Relaxed surfaces of NiGa7Si8O28 (P1)

Miller indices refer to the conventional cell with roughly a = 6.5 Å, b = 10.5 Å, c = 8.0 Å, alpha = 109.4°, beta = 99.0°, gamma = 104.3°. A slab's termination, or an adsorbate's site, needn't be the most stable one. Unless it was free, the lattice is the bulk crystal's, which may come from another functional.

A (10-1) slab (28 Ga, 4 Ni, 112 O and 32 Si atoms), relaxed in r2SCAN with the first 76 atoms held:
176
Lattice="10.5305 0 0 -1.9893 16.9321 0 0 0 24.8349" pbc="T T F"
Ni 3.306 2.651 10.498
O 1.831 3.718 10.497
Ga 5.394 6.897 10.502
O 3.901 7.918 10.532
Ni 7.576 11.117 10.498
O 6.101 12.184 10.497
Ga -0.866 15.363 10.502
O 8.172 16.384 10.532
Si 6.16 3.887 10.601
Si 8.289 8.115 10.623
Si -0.1 12.353 10.601
Si 2.029 16.581 10.623
O 9.353 2.038 10.733
O 0.961 6.271 10.74
O 3.093 10.504 10.733
O 5.232 14.737 10.74
O 4.788 3.405 11.386
O 6.913 7.65 11.385
O 9.059 11.871 11.386
O 0.653 16.116 11.385
Si 9.79 0.658 11.513
Si 1.403 4.89 11.513
Si 3.531 9.124 11.513
Si 5.673 13.356 11.513
O 5.21 0.075 11.6
Ga 9.058 3.704 11.622
O 7.348 4.299 11.585
Ga 0.659 7.944 11.619
O 9.481 8.541 11.6
Ga 2.798 12.17 11.622
O 1.088 12.765 11.585
Ga 4.93 16.41 11.619
O 8.49 0.192 12.421
O 0.514 1.058 12.429
O 3.081 1.912 12.423
O 0.112 4.4 12.412
O 2.66 5.279 12.425
O 5.217 6.129 12.406
O 2.23 8.658 12.421
O 4.785 9.524 12.429
O 7.351 10.378 12.423
O 4.383 12.866 12.412
O 6.93 13.745 12.425
O -1.043 14.595 12.406
O 6.36 2.024 13.242
Ga 4.642 2.605 13.217
O 8.502 6.245 13.22
Ga 6.791 6.857 13.208
O 0.1 10.49 13.242
Ga 8.912 11.071 13.217
O 2.242 14.711 13.22
Ga 0.531 15.324 13.208
Si 1.792 1.437 13.331
Si 3.928 5.671 13.33
Si 6.063 9.903 13.331
Si 8.198 14.137 13.33
O 8.925 2.918 13.444
O 0.531 7.137 13.438
O 2.665 11.384 13.444
O 4.802 15.604 13.438
O 2.242 0.051 14.078
O 4.363 4.285 14.1
O 6.513 8.517 14.078
O 8.633 12.752 14.1
Si 7.558 2.435 14.218
Si 9.688 6.662 14.205
Si 1.298 10.901 14.218
Si 3.428 15.128 14.205
O 1.42 2.647 14.314
Ga -0.079 3.654 14.335
O 3.548 6.877 14.305
Ga 2.049 7.888 14.324
O 5.691 11.113 14.314
Ga 4.192 12.12 14.335
O 7.819 15.344 14.305
Ga 6.319 16.354 14.324
O 5.423 7.775 6.453
O -0.837 16.241 6.453
O 2.871 1 7.049
O 7.142 9.466 7.049
O 5.154 5.021 7.137
O -1.106 13.487 7.137
Ga 6.375 6.362 7.234
Ga 0.115 14.828 7.234
O 8.026 5.673 7.512
O 1.766 14.139 7.513
Si 1.514 0.366 7.661
O 5.879 1.112 7.673
Si 5.785 8.832 7.661
O -0.381 9.578 7.673
O 8.401 1.871 7.929
O 2.141 10.337 7.929
Ga 4.217 1.623 7.975
O 0.113 6.128 7.986
Ga 8.487 10.089 7.975
O 4.383 14.594 7.986
O 0.649 1.546 8.32
O 4.919 10.012 8.32
Si 4.243 4.875 8.421
Si 8.514 13.341 8.421
Si 9.203 5.744 8.612
Si 2.943 14.21 8.612
Si 7.078 1.422 8.689
O 3.842 3.326 8.666
O 3.102 5.95 8.692
Si 0.818 9.888 8.689
O 8.113 11.792 8.666
O 7.372 14.416 8.692
O 6.061 7.581 8.79
O -0.199 16.047 8.79
Ga 9.779 2.517 8.872
Ga 3.519 10.983 8.872
Ga 1.487 6.737 8.964
Ga 5.758 15.203 8.964
O 9.419 4.286 9.464
O 3.159 12.752 9.464
O 7.398 0.052 9.614
O 1.138 8.518 9.614
O 3.694 0.989 9.738
O 6.593 2.652 9.675
O 5.453 5.147 9.73
O 8.77 6.856 9.733
O 7.964 9.455 9.738
O 0.333 11.118 9.675
O -0.807 13.613 9.73
O 2.51 15.322 9.734
O 8.251 1.176 15.09
O -0.467 5.31 15.066
O 9.219 7.911 15.112
O 1.991 9.642 15.09
O 3.803 13.776 15.066
O 2.959 16.377 15.112
O 7.125 3.647 15.171
O 6.351 6.247 15.157
O 0.865 12.113 15.171
O 0.091 14.713 15.157
O 4.283 2.036 15.405
O 8.554 10.502 15.405
Ni 5.935 7.993 15.871
Ni -0.325 16.459 15.871
Ga 3.929 3.832 15.957
O 1.378 7.219 16.036
Ga 8.2 12.298 15.957
O 5.648 15.685 16.036
O 0.083 0.427 16.139
O 9.856 3.018 16.114
Si 6.641 4.902 16.117
O 4.354 8.893 16.139
O 3.596 11.484 16.114
Si 0.381 13.368 16.117
Si 4.529 0.577 16.206
Si 8.8 9.043 16.206
Si 9.443 1.465 16.395
Si 3.183 9.931 16.395
O 2.517 4.782 16.51
O 6.788 13.249 16.51
O 3.062 0.12 16.813
O 7.333 8.586 16.813
O 5.314 4.484 16.887
Ga 9.501 4.726 16.859
O -0.946 12.95 16.887
Ga 3.241 13.192 16.859
O 7.838 5.235 17.13
O 1.579 13.701 17.13
Si 1.672 5.98 17.182
Si 5.943 14.446 17.182
O 5.67 0.626 17.337
O -0.59 9.091 17.338
Ga 1.09 8.429 17.612
Ga 5.361 16.895 17.612
O 8.523 1.357 17.675
O 2.263 9.823 17.675
O 0.309 5.334 17.784
O 4.58 13.8 17.784
O 2.047 7.033 18.375
O 6.318 15.499 18.375

A (10-1) slab (28 Ga, 4 Ni, 112 O and 32 Si atoms), relaxed in r2SCAN with the first 80 atoms held:
176
Lattice="10.5305 0 0 -1.9893 16.9321 0 0 0 25.9161" pbc="T T F"
Si 7.558 2.435 10.711
Si 9.688 6.662 10.698
Si 1.298 10.901 10.711
Si 3.428 15.128 10.698
O 1.42 2.647 10.807
Ga -0.079 3.654 10.828
O 3.548 6.877 10.798
Ga 2.049 7.888 10.817
O 5.691 11.113 10.807
Ga 4.192 12.12 10.828
O 7.819 15.344 10.798
Ga 6.319 16.354 10.817
O 7.964 1.115 11.62
O 4.15 2.02 11.612
O 7.126 3.671 11.639
O -0.449 5.348 11.617
O 6.307 6.239 11.595
O 9.251 7.912 11.609
O 1.704 9.581 11.62
O 8.421 10.487 11.612
O 0.866 12.137 11.639
O 3.822 13.814 11.617
O 0.048 14.706 11.595
O 2.991 16.378 11.609
O 0.223 0.533 12.406
Ga 3.786 3.711 12.411
O 2.293 4.733 12.441
Ni 5.968 7.932 12.407
O 4.493 8.999 12.406
Ga 8.057 12.177 12.411
O 6.564 13.199 12.441
Ni -0.292 16.398 12.407
Si 4.552 0.701 12.51
Si 6.681 4.93 12.533
Si 8.822 9.167 12.51
Si 0.421 13.396 12.533
O 9.883 3.085 12.649
O 1.485 7.319 12.642
O 3.623 11.551 12.649
O 5.755 15.785 12.642
O 3.18 0.219 13.296
O 5.304 4.464 13.294
O 7.45 8.685 13.296
O -0.956 12.93 13.294
Si 10.325 1.704 13.422
Si 1.922 5.939 13.422
Si 4.065 10.17 13.422
Si 6.193 14.405 13.422
Ga 7.45 0.518 13.531
O 5.74 1.113 13.494
Ga 9.582 4.759 13.528
O 7.872 5.356 13.51
Ga 1.19 8.984 13.531
O -0.52 9.579 13.494
Ga 3.322 13.225 13.528
O 1.613 13.822 13.51
O 9.034 1.215 14.321
O 1.052 2.093 14.335
O 3.609 2.944 14.316
O 0.622 5.473 14.331
O 3.177 6.338 14.338
O 5.743 7.192 14.332
O 2.774 9.681 14.321
O 5.322 10.559 14.335
O 7.88 11.41 14.316
O 4.893 13.939 14.331
O 7.447 14.805 14.338
O -0.517 15.658 14.332
O 6.893 3.06 15.129
Ga 5.183 3.672 15.117
Ga 7.304 7.885 15.127
O 0.634 11.526 15.129
Ga -1.077 12.138 15.117
Ga 1.044 16.351 15.127
Si 2.32 2.485 15.24
Si 4.455 6.718 15.24
O 9.022 7.304 15.152
Si 6.59 10.951 15.24
Si 8.725 15.184 15.24
O 2.763 15.77 15.152
O 1.477 3.757 6.88
O 5.777 12.211 6.902
O 7.856 16.454 6.936
O 3.385 7.91 7.042
O 9.245 2.079 7.125
O 0.802 6.283 7.148
O 3.006 10.521 7.107
O 5.129 14.757 7.125
Ga -0.042 3.162 7.683
Ga 4.272 11.572 7.685
Ga 6.331 15.861 7.731
Si 9.813 0.788 7.924
Si 1.454 5 7.897
Ga 1.8 7.483 7.918
Si 3.497 9.221 7.943
Si 5.711 13.463 7.91
O 0.681 1.364 8.589
O 2.8 5.563 8.631
O 4.925 9.782 8.599
O 7.093 14.05 8.596
O 3.224 1.934 8.933
O 5.365 6.119 8.94
O 7.479 10.387 8.933
O -0.891 14.586 8.944
O 8.696 0.231 9.017
O 0.343 4.422 8.999
O 4.607 12.876 8.992
O 2.361 8.804 9.091
O 8.499 6.364 9.647
O 2.236 14.823 9.649
O 6.355 2.125 9.673
O 0.085 10.59 9.678
Si 1.891 1.524 9.754
Ga 4.64 2.56 9.829
Si 4.02 5.746 9.753
Ga 6.774 6.783 9.826
Si 6.148 9.975 9.76
Ga 8.897 11.021 9.827
Si 8.298 14.217 9.76
Ga 0.52 15.258 9.825
O 8.956 2.892 10.002
O 0.56 7.129 9.951
O 2.692 11.369 10.004
O 4.833 15.577 9.989
O 2.124 0.057 10.448
O 4.251 4.289 10.502
O 6.397 8.515 10.456
O 8.505 12.751 10.492
O 9.41 4.003 15.422
O 0.997 8.285 15.444
O 3.15 12.468 15.424
O 5.267 16.753 15.447
O 2.77 1.093 15.944
O 7.041 9.559 15.944
O 4.829 5.301 15.964
O -1.43 13.767 15.964
Ga 8.886 0.533 16.112
Ga 0.457 4.756 16.102
Ga 2.627 8.999 16.112
Ga 4.729 13.223 16.1
Si 8.065 3.382 16.208
Si -0.313 7.598 16.178
Si 1.804 11.849 16.208
Si 3.957 16.064 16.179
O 1.916 3.693 16.279
O 3.954 7.816 16.319
O 6.187 12.159 16.279
O 8.225 16.282 16.319
O 4.753 2.906 16.935
O 9.024 11.372 16.935
O 8.578 2.052 16.988
O 0.199 6.292 16.993
O 6.904 7.086 16.972
O 2.316 10.517 16.988
O 4.469 14.758 16.994
O 0.643 15.552 16.972
O 5.35 0.2 17.319
O 7.606 4.484 17.301
O -0.908 8.667 17.318
O 1.344 12.949 17.301
Ni 4.25 4.607 17.67
Ni 8.518 13.073 17.669
Si 5.041 1.715 17.992
Si 6.93 5.75 18.048
Si 9.313 10.182 17.992
Si 0.668 14.216 18.047
Ga 7.815 8.075 18.303
Ga 1.554 16.54 18.303
O 5.49 5.411 18.676
O -0.772 13.877 18.675
O 3.752 1.287 18.877
O 8.024 9.754 18.877
O 6.251 2.227 18.956
O -0.008 10.693 18.957
O 7.877 6.491 19.156
O 1.614 14.957 19.157

A (010) slab (28 Ga, 4 Ni, 112 O and 32 Si atoms), relaxed in r2SCAN with the first 88 atoms held:
176
Lattice="8.0193 0 0 2.0536 12.809 0 0 0 32.0137" pbc="T T F"
O 3.303 2.924 11.686
O 7.823 6.131 11.701
O 4.33 9.328 11.686
O 8.85 12.536 11.701
O 3.658 0.295 11.782
O 8.194 3.508 11.756
O 4.685 6.7 11.782
O 9.221 9.913 11.756
Ga 7.457 1.604 11.931
Ga 3.973 4.783 11.935
Ga 8.484 8.009 11.931
Ga 5 11.188 11.935
Si 3.553 1.663 12.705
Si 8.065 4.844 12.709
Si 4.579 8.067 12.705
Si 9.092 11.248 12.709
O 4.889 1.764 13.578
O 1.376 4.959 13.585
O 5.915 8.168 13.578
O 2.403 11.364 13.585
O 7.662 1.45 13.727
O 2.268 1.628 13.67
O 4.145 4.64 13.738
O 6.772 4.806 13.657
O 8.689 7.854 13.727
O 3.295 8.032 13.67
O 5.172 11.045 13.738
O 7.799 11.21 13.657
Si 0.97 1.557 14.612
Si 5.479 4.755 14.61
Si 1.997 7.961 14.612
Si 6.506 11.159 14.61
Ga 5.075 1.617 15.372
Ga 1.577 4.825 15.379
Ga 6.102 8.022 15.372
Ga 2.604 11.23 15.379
O 1.22 0.279 15.615
O 0.85 2.9 15.569
O 5.73 3.484 15.622
O 5.365 6.105 15.553
O 2.246 6.683 15.615
O 1.877 9.304 15.569
O 6.757 9.888 15.622
O 6.392 12.51 15.553
O 3.48 1.886 16.395
O 7.997 5.084 16.392
O 4.507 8.291 16.395
O 9.024 11.489 16.392
O 6.609 1.3 16.454
O 3.096 4.506 16.48
O 7.636 7.705 16.454
O 4.123 10.91 16.48
Ga 2.813 0.027 16.646
Ga 7.327 3.223 16.638
Ga 3.84 6.432 16.646
Ga 8.354 9.627 16.638
Si 3.239 3.154 17.412
Si 7.761 6.358 17.404
Si 4.266 9.559 17.412
Si 8.788 12.763 17.404
O 0.013 0.006 18.345
O 1.924 2.982 18.321
O 6.428 6.249 18.278
O 1.04 6.411 18.345
O 2.951 9.386 18.321
O 7.454 12.654 18.278
O 2.633 0.163 18.438
O 4.529 3.211 18.359
O 7.146 3.362 18.433
O 3.66 6.567 18.438
O 5.556 9.615 18.359
O 8.173 9.767 18.433
Si 1.297 0.054 19.315
Si 5.819 3.256 19.315
Si 2.323 6.459 19.315
Si 6.846 9.66 19.315
Ni 1.712 3.177 20.119
Ga 6.23 6.388 20.071
Ni 2.738 9.581 20.119
Ga 7.257 12.793 20.071
O 1.037 1.304 20.341
O 5.925 1.905 20.259
O 5.572 4.526 20.327
O 2.45 5.111 20.252
O 2.064 7.709 20.341
O 6.952 8.31 20.259
O 6.598 10.931 20.327
O 3.477 11.515 20.252
O 3.457 1.777 6.996
O 8.037 4.981 6.98
O 4.484 8.181 6.996
O 9.064 11.385 6.98
O 7.446 1.459 7.226
O 8.473 7.864 7.226
O 3.904 4.651 7.257
O 4.931 11.055 7.257
Ga 3.574 0.009 7.713
Ga 8.092 3.206 7.717
Ga 4.6 6.414 7.713
Ga 9.119 9.611 7.717
Si 8.002 6.403 7.831
Si 9.028 12.808 7.831
Si 3.459 3.178 7.855
Si 4.486 9.583 7.855
O 5.4 -0.001 8.513
O 6.427 6.404 8.513
O 1.882 3.229 8.619
O 2.909 9.634 8.619
O 4.45 2.903 9.11
O 8.99 6.136 9.096
O 5.477 9.308 9.11
O 10.016 12.541 9.096
O 2.658 0.279 9.237
O 7.143 3.499 9.203
O 3.684 6.683 9.237
O 8.17 9.903 9.203
Si 1.266 0.02 9.943
Si 2.293 6.425 9.943
Si 5.775 3.218 9.952
Si 6.802 9.623 9.952
Ni 5.194 0.002 10.628
Ga 1.715 3.213 10.594
Ni 6.221 6.406 10.628
Ga 2.742 9.617 10.594
O 0.994 1.375 10.844
O 2.021 7.78 10.844
O 5.937 1.891 10.898
O 5.491 4.559 10.853
O 2.424 5.083 10.895
O 6.964 8.295 10.898
O 6.518 10.963 10.853
O 3.451 11.488 10.895
O 3.668 0.274 21.123
O 8.176 3.462 21.135
O 4.695 6.678 21.123
O 9.203 9.867 21.135
O 3.24 2.977 21.18
O 7.766 6.173 21.168
O 4.266 9.382 21.18
O 8.793 12.578 21.168
Ga 7.479 1.596 21.409
Ga 3.967 4.825 21.407
Ga 8.506 8.001 21.409
Ga 4.994 11.229 21.407
Si 3.5 1.604 22.069
Si 8.033 4.819 22.063
Si 4.527 8.009 22.069
Si 9.059 11.224 22.063
O 4.869 1.893 22.798
O 1.388 5.085 22.791
O 5.896 8.298 22.798
O 2.415 11.49 22.791
O 2.168 1.308 22.894
O 6.703 4.522 22.897
O 3.195 7.712 22.894
O 7.73 10.927 22.897
O 7.627 1.619 23.405
O 4.136 4.83 23.396
O 8.654 8.023 23.405
O 5.162 11.234 23.396
Si 1.181 1.572 24.16
Si 5.707 4.782 24.156
Si 2.208 7.977 24.16
Si 6.734 11.187 24.156
Ga 5.805 1.613 24.3
Ga 2.31 4.806 24.3
Ga 6.832 8.017 24.3
Ga 3.337 11.21 24.299
O 1.641 3.042 24.758
O 6.16 6.254 24.756
O 2.668 9.446 24.758
O 7.186 12.658 24.756
O 1.207 0.166 25.014
O 5.728 3.378 25.012
O 2.233 6.57 25.014
O 6.755 9.782 25.012
